Relaxed crystal structures

HfZrAg2 (P4mm), relaxed in r2SCAN:
{"group": "P4mm", "cell": {"a": 3.452, "c": 6.599}, "sites": [["Ag", "1a", 0, 0, 0.108], ["Zr", "1b", 0.5, 0.5, 0.3556], ["Hf", "1a", 0, 0, 0.6414], ["Ag", "1b", 0.5, 0.5, 0.8809]]}

HfZrAu2 (P4mm), relaxed in r2SCAN:
{"group": "P4mm", "cell": {"a": 3.516, "c": 6.343}, "sites": [["Au", "1a", 0, 0, 0.115], ["Zr", "1b", 0.5, 0.5, 0.3411], ["Hf", "1a", 0, 0, 0.6409], ["Au", "1b", 0.5, 0.5, 0.8599]]}

HfZr2Au2N2 (R-3m), relaxed in r2SCAN:
{"group": "R-3m", "cell": {"a": 3.248, "c": 35.354}, "sites": [["Hf", "3a", 0, 0, 0], ["Zr", "6c", 0, 0, 0.2599], ["Au", "6c", 0, 0, 0.135], ["N", "6c", 0, 0, 0.3691]]}

HfZr2Ag2N2 (R-3m), relaxed in r2SCAN:
{"group": "R-3m", "cell": {"a": 3.184, "c": 36.998}, "sites": [["Hf", "3a", 0, 0, 0], ["Zr", "6c", 0, 0, 0.2613], ["Ag", "6c", 0, 0, 0.1363], ["N", "6c", 0, 0, 0.3674]]}

HfZr2Ru2Pd2 (I4/mmm), relaxed in r2SCAN:
{"group": "I4/mmm", "cell": {"a": 3.306, "c": 21.944}, "sites": [["Hf", "2a", 0, 0, 0], ["Ru", "4e", 0, 0, 0.4274], ["Zr", "4e", 0, 0, 0.1481], ["Pd", "4e", 0, 0, 0.287]]}

Hf2Zr4Ru5Pd2Ag2 (I4/mmm), relaxed in r2SCAN:
{"group": "I4/mmm", "cell": {"a": 3.265, "c": 48.29}, "sites": [["Ru", "2a", 0, 0, 0], ["Hf", "4e", 0, 0, 0.4667], ["Ru", "4e", 0, 0, 0.0665], ["Zr", "4e", 0, 0, 0.3997], ["Ru", "4e", 0, 0, 0.1344], ["Zr", "4e", 0, 0, 0.3318], ["Pd", "4e", 0, 0, 0.1994], ["Ag", "4e", 0, 0, 0.2663]]}

Hf2Zr4Ru7Ag2 (I4/mmm), relaxed in r2SCAN:
{"group": "I4/mmm", "cell": {"a": 3.258, "c": 48.019}, "sites": [["Ru", "2a", 0, 0, 0], ["Hf", "4e", 0, 0, 0.4663], ["Ru", "4e", 0, 0, 0.0665], ["Zr", "4e", 0, 0, 0.3985], ["Ru", "4e", 0, 0, 0.1337], ["Zr", "4e", 0, 0, 0.3301], ["Ru", "4e", 0, 0, 0.1984], ["Ag", "4e", 0, 0, 0.2659]]}

Hf2Zr3Ru4Pt2 (I4/mmm), relaxed in r2SCAN:
{"group": "I4/mmm", "cell": {"a": 3.303, "c": 34.842}, "sites": [["Zr", "2a", 0, 0, 0], ["Ru", "4e", 0, 0, 0.4535], ["Hf", "4e", 0, 0, 0.0926], ["Ru", "4e", 0, 0, 0.3628], ["Zr", "4e", 0, 0, 0.1859], ["Pt", "4e", 0, 0, 0.2751]]}

Hf2Zr4Ru5Pt2 (I4/mmm), relaxed in r2SCAN:
{"group": "I4/mmm", "cell": {"a": 3.297, "c": 41.351}, "sites": [["Ru", "2a", 0, 0, 0], ["Zr", "4e", 0, 0, 0.4609], ["Ru", "4e", 0, 0, 0.0784], ["Hf", "4e", 0, 0, 0.3829], ["Ru", "4e", 0, 0, 0.1549], ["Zr", "4e", 0, 0, 0.3041], ["Pt", "4e", 0, 0, 0.2289]]}

Hf2Zr4Ru5Pt2 (P4/m), relaxed in r2SCAN:
{"group": "P4/m", "cell": {"a": 11.763, "c": 3.27}, "sites": [["Ru", "1a", 0, 0, 0], ["Zr", "4j", 0.2192, 0.8543, 0], ["Zr", "4j", 0.3952, 0.0836, 0], ["Hf", "4j", 0.4547, 0.6897, 0], ["Pt", "4k", 0.2136, 0.0438, 0.5], ["Ru", "4k", 0.4188, 0.8813, 0.5], ["Ru", "4k", 0.3492, 0.2707, 0.5], ["Ru", "1d", 0.5, 0.5, 0.5]]}
